Relaxed structures: Fm-3m Co2FeAl(111) on R-3m RbTmO2(0001)

3 cells of Co2FeAl(111) on 4 of RbTmO2(0001), with [11-2] along [1-210]; the film is strained by −1.5% and −1.5% in the plane and +1.7% along its normal. The learned potential PET-MAD placed the film on the substrate, for up to three pairs of terminations. DFT then relaxed up to 6 Å on each side of the interface, with the rest of the substrate held and the rest of the film rigid, and the same atoms of each slab alone.

The interface (12 Al, 24 Co, 12 Fe, 24 O, 12 Rb and 12 Tm atoms), relaxed in r2SCAN+rVV10:
96
Lattice="-6.8065 0 0 3.4033 -5.8946 0 0 0 48" pbc="T T F"
Rb -1.828 -3.022 6.667
Rb -3.53 -0.075 6.667
O -0.064 -3.964 8.515
O -1.765 -1.016 8.515
O -3.363 -3.903 8.62
O -5.065 -0.956 8.62
Tm 1.707 -4.907 9.627
Tm 0.005 -1.96 9.627
Tm -1.715 -4.917 9.775
Tm -3.417 -1.97 9.775
O 0.022 -5.878 10.919
O 1.664 -2.966 10.866
O -1.68 -2.93 10.919
O -0.038 -0.019 10.866
Rb -3.403 -3.93 12.971
Rb 0 -3.93 12.971
Rb -5.105 -0.982 12.971
Rb -1.702 -0.982 12.971
O -1.702 -4.912 15.077
O 1.702 -4.912 15.077
O -3.403 -1.965 15.077
O 0 -1.965 15.077
Tm -1.702 -2.947 16.201
Tm 1.702 -2.947 16.201
Tm -3.403 0 16.201
Tm 0 0 16.201
O -3.403 -3.93 17.324
O 0 -3.93 17.324
O -5.105 -0.982 17.324
O -1.702 -0.982 17.324
Rb -1.702 -4.912 19.431
Rb 1.702 -4.912 19.431
Rb -3.403 -1.965 19.431
Rb 0 -1.965 19.431
O -3.377 -5.876 21.545
O -1.728 -2.963 21.498
O -5.076 -2.933 21.545
O -3.426 -0.013 21.491
Tm 0.006 -3.929 22.598
Tm -1.698 -0.978 22.598
Tm -3.418 -3.937 22.741
Tm -5.118 -0.99 22.716
O 1.648 -4.943 23.692
O -0.04 -1.988 23.676
O -1.648 -4.88 23.778
O -3.35 -1.933 23.777
Rb 0.033 -5.876 25.696
Rb -1.526 -2.845 25.699
Co -5.139 -2.833 28.846
Co -1.714 -4.813 28.9
Co -1.719 -0.895 28.907
Fe -3.999 -4.796 29.693
Fe -0.573 -2.851 29.706
Fe -4 -0.896 29.702
Co 0.543 -4.823 30.327
Co -2.847 -2.846 30.328
Co -6.268 -0.871 30.331
Al -1.722 -4.81 31.29
Al -5.127 -2.845 31.265
Al -1.724 -0.883 31.293
Co -3.993 -4.806 32.084
Co -0.584 -2.845 32.093
Co -3.994 -0.883 32.09
Fe 0.547 -4.81 32.918
Fe -2.857 -2.845 32.917
Fe -6.261 -0.879 32.917
Co -1.723 -4.809 33.721
Co -5.126 -2.845 33.715
Co -1.723 -0.88 33.722
Al -3.992 -4.809 34.555
Al -0.588 -2.844 34.555
Al -3.992 -0.879 34.555
Co 0.546 -4.809 35.384
Co -2.857 -2.844 35.384
Co -6.261 -0.879 35.384
Fe -1.723 -4.809 36.212
Fe -5.126 -2.844 36.212
Fe -1.723 -0.879 36.212
Co -3.992 -4.809 37.04
Co -0.588 -2.844 37.04
Co -3.992 -0.879 37.04
Al 0.546 -4.809 37.869
Al -2.857 -2.844 37.869
Al -6.261 -0.879 37.869
Co -1.723 -4.809 38.697
Co -5.126 -2.844 38.697
Co -1.723 -0.879 38.697
Fe -3.992 -4.809 39.525
Fe -0.588 -2.844 39.525
Fe -3.992 -0.879 39.525
Co 0.546 -4.809 40.353
Co -2.857 -2.844 40.353
Co -6.261 -0.879 40.353
Al -1.723 -4.809 41.182
Al -5.126 -2.844 41.182
Al -1.723 -0.879 41.182

The strained slab of Fm-3m Co2FeAl(111) alone (12 Al, 24 Co and 12 Fe atoms), relaxed in r2SCAN+rVV10:
48
Lattice="-6.8065 0 0 3.4033 -5.8946 0 0 0 25.6" pbc="T T F"
Co -1.729 -4.796 6.685
Co -5.132 -2.831 6.685
Co -1.729 -0.866 6.685
Fe -3.998 -4.796 7.536
Fe -0.595 -2.831 7.536
Fe -3.998 -0.866 7.536
Co 0.54 -4.796 8.188
Co -2.863 -2.831 8.188
Co -6.267 -0.866 8.188
Al -1.729 -4.796 9.101
Al -5.132 -2.831 9.101
Al -1.729 -0.866 9.101
Co -3.998 -4.795 9.923
Co -0.594 -2.83 9.923
Co -3.998 -0.865 9.923
Fe 0.54 -4.795 10.746
Fe -2.863 -2.83 10.746
Fe -6.266 -0.865 10.746
Co -1.729 -4.795 11.554
Co -5.132 -2.83 11.554
Co -1.729 -0.866 11.554
Al -3.998 -4.796 12.386
Al -0.594 -2.831 12.386
Al -3.998 -0.866 12.386
Co 0.54 -4.796 13.214
Co -2.863 -2.831 13.214
Co -6.267 -0.866 13.214
Fe -1.729 -4.796 14.042
Fe -5.132 -2.831 14.042
Fe -1.729 -0.866 14.042
Co -3.998 -4.796 14.871
Co -0.594 -2.831 14.871
Co -3.998 -0.866 14.871
Al 0.54 -4.796 15.699
Al -2.863 -2.831 15.699
Al -6.267 -0.866 15.699
Co -1.729 -4.796 16.527
Co -5.132 -2.831 16.527
Co -1.729 -0.866 16.527
Fe -3.998 -4.796 17.356
Fe -0.594 -2.831 17.356
Fe -3.998 -0.866 17.356
Co 0.54 -4.796 18.184
Co -2.863 -2.831 18.184
Co -6.267 -0.866 18.184
Al -1.729 -4.796 19.012
Al -5.132 -2.831 19.012
Al -1.729 -0.866 19.012

The strained slab of Fm-3m Co2FeAl(111) alone (12 Al, 24 Co and 12 Fe atoms), relaxed in r2SCAN+rVV10:
48
Lattice="-6.8065 0 0 3.4033 -5.8946 0 0 0 25.6" pbc="T T F"
Al -1.557 -4.847 6.731
Al -4.96 -2.882 6.731
Al -1.557 -0.917 6.731
Co -3.826 -4.848 7.573
Co -0.423 -2.883 7.573
Co -3.826 -0.918 7.573
Fe 0.712 -4.847 8.182
Fe -2.691 -2.882 8.182
Fe -6.095 -0.917 8.182
Co -1.558 -4.848 9.141
Co -4.961 -2.883 9.141
Co -1.558 -0.918 9.141
Al -3.827 -4.849 9.947
Al -0.424 -2.884 9.947
Al -3.827 -0.919 9.947
Co 0.71 -4.849 10.751
Co -2.693 -2.885 10.751
Co -6.096 -0.92 10.751
Fe -1.558 -4.85 11.565
Fe -4.962 -2.885 11.565
Fe -1.558 -0.92 11.565
Co -3.828 -4.851 12.386
Co -0.424 -2.886 12.386
Co -3.828 -0.921 12.386
Al 0.71 -4.851 13.214
Al -2.693 -2.886 13.214
Al -6.097 -0.921 13.214
Co -1.559 -4.851 14.042
Co -4.962 -2.886 14.042
Co -1.559 -0.921 14.042
Fe -3.828 -4.851 14.871
Fe -0.424 -2.886 14.871
Fe -3.828 -0.921 14.871
Co 0.71 -4.851 15.699
Co -2.693 -2.886 15.699
Co -6.097 -0.921 15.699
Al -1.559 -4.851 16.527
Al -4.962 -2.886 16.527
Al -1.559 -0.921 16.527
Co -3.828 -4.851 17.356
Co -0.424 -2.886 17.356
Co -3.828 -0.921 17.356
Fe 0.71 -4.851 18.184
Fe -2.693 -2.886 18.184
Fe -6.097 -0.921 18.184
Co -1.559 -4.851 19.012
Co -4.962 -2.886 19.012
Co -1.559 -0.921 19.012

The interface (12 Al, 24 Co, 12 Fe, 24 O, 12 Rb and 12 Tm atoms), relaxed in r2SCAN+rVV10:
96
Lattice="-6.8065 0 0 3.4033 -5.8946 0 0 0 48" pbc="T T F"
Rb -1.828 -3.022 6.635
Rb -3.53 -0.075 6.635
O -0.064 -3.964 8.483
O -1.765 -1.016 8.483
O -3.363 -3.903 8.588
O -5.065 -0.956 8.588
Tm 1.707 -4.907 9.594
Tm 0.005 -1.96 9.594
Tm -1.715 -4.917 9.742
Tm -3.417 -1.97 9.742
O 1.664 -2.966 10.834
O -0.038 -0.019 10.834
O 0.022 -5.878 10.886
O -1.68 -2.93 10.886
Rb -3.403 -3.93 12.938
Rb 0 -3.93 12.938
Rb -5.105 -0.982 12.938
Rb -1.702 -0.982 12.938
O -1.702 -4.912 15.045
O 1.702 -4.912 15.045
O -3.403 -1.965 15.045
O 0 -1.965 15.045
Tm -1.702 -2.947 16.168
Tm 1.702 -2.947 16.168
Tm -3.403 0 16.168
Tm 0 0 16.168
O -3.403 -3.93 17.291
O 0 -3.93 17.291
O -5.105 -0.982 17.291
O -1.702 -0.982 17.291
Rb -1.702 -4.912 19.398
Rb 1.702 -4.912 19.398
Rb -3.403 -1.965 19.398
Rb 0 -1.965 19.398
O -3.376 -5.87 21.518
O -1.728 -2.956 21.468
O -5.077 -2.925 21.517
O -3.428 -0.007 21.466
Tm 0.006 -3.92 22.573
Tm -1.697 -0.971 22.574
Tm -3.418 -3.93 22.706
Tm -5.119 -0.983 22.7
O 1.652 -4.934 23.662
O -0.046 -1.985 23.657
O -1.647 -4.872 23.756
O -3.349 -1.924 23.754
Rb 0.079 -5.825 25.67
Rb -1.589 -2.864 25.66
Fe -2.567 -5.27 29
Fe 0.866 -3.289 29.002
Fe -2.552 -1.336 29.034
Co 1.981 -5.262 29.711
Co -1.414 -3.303 29.694
Co -4.82 -1.328 29.712
Al -0.284 -5.26 30.503
Al -3.684 -3.297 30.5
Al -0.285 -1.335 30.5
Co -2.552 -5.261 31.346
Co 0.853 -3.295 31.347
Co -2.552 -1.331 31.358
Fe 1.986 -5.26 32.202
Fe -1.417 -3.297 32.2
Fe -4.822 -1.331 32.203
Co -0.283 -5.26 32.993
Co -3.686 -3.295 32.992
Co -0.284 -1.331 32.992
Al -2.551 -5.258 33.836
Al 0.852 -3.293 33.836
Al -2.551 -1.329 33.84
Co 1.986 -5.259 34.646
Co -1.417 -3.294 34.646
Co -4.821 -1.329 34.646
Fe -0.283 -5.259 35.474
Fe -3.686 -3.294 35.474
Fe -0.283 -1.329 35.474
Co -2.552 -5.259 36.302
Co 0.852 -3.294 36.302
Co -2.552 -1.329 36.302
Al 1.986 -5.259 37.13
Al -1.417 -3.294 37.13
Al -4.821 -1.329 37.13
Co -0.283 -5.259 37.959
Co -3.686 -3.294 37.959
Co -0.283 -1.329 37.959
Fe -2.552 -5.259 38.787
Fe 0.852 -3.294 38.787
Fe -2.552 -1.329 38.787
Co 1.986 -5.259 39.615
Co -1.417 -3.294 39.615
Co -4.821 -1.329 39.615
Al -0.283 -5.259 40.444
Al -3.686 -3.294 40.444
Al -0.283 -1.329 40.444
Co -2.552 -5.259 41.272
Co 0.852 -3.294 41.272
Co -2.552 -1.329 41.272

The strained slab of Fm-3m Co2FeAl(111) alone (12 Al, 24 Co and 12 Fe atoms), relaxed in r2SCAN+rVV10:
48
Lattice="-6.8065 0 0 3.4033 -5.8946 0 0 0 25.6" pbc="T T F"
Fe -2.559 -5.252 6.742
Fe 0.845 -3.287 6.742
Fe -2.559 -1.322 6.742
Co 1.979 -5.252 7.463
Co -1.424 -3.287 7.463
Co -4.827 -1.322 7.463
Al -0.29 -5.251 8.251
Al -3.693 -3.286 8.251
Al -0.29 -1.321 8.251
Co -2.558 -5.25 9.087
Co 0.845 -3.286 9.087
Co -2.558 -1.321 9.087
Fe 1.979 -5.251 9.941
Fe -1.424 -3.286 9.941
Fe -4.827 -1.321 9.941
Co -0.289 -5.251 10.736
Co -3.693 -3.286 10.736
Co -0.289 -1.321 10.736
Al -2.557 -5.249 11.573
Al 0.846 -3.284 11.573
Al -2.557 -1.319 11.573
Co 1.98 -5.25 12.386
Co -1.423 -3.285 12.386
Co -4.826 -1.32 12.386
Fe -0.289 -5.25 13.214
Fe -3.692 -3.285 13.214
Fe -0.289 -1.32 13.214
Co -2.557 -5.25 14.042
Co 0.846 -3.285 14.042
Co -2.557 -1.32 14.042
Al 1.98 -5.25 14.871
Al -1.423 -3.285 14.871
Al -4.826 -1.32 14.871
Co -0.289 -5.25 15.699
Co -3.692 -3.285 15.699
Co -0.289 -1.32 15.699
Fe -2.557 -5.25 16.527
Fe 0.846 -3.285 16.527
Fe -2.557 -1.32 16.527
Co 1.98 -5.25 17.356
Co -1.423 -3.285 17.356
Co -4.826 -1.32 17.356
Al -0.289 -5.25 18.184
Al -3.692 -3.285 18.184
Al -0.289 -1.32 18.184
Co -2.557 -5.25 19.012
Co 0.846 -3.285 19.012
Co -2.557 -1.32 19.012
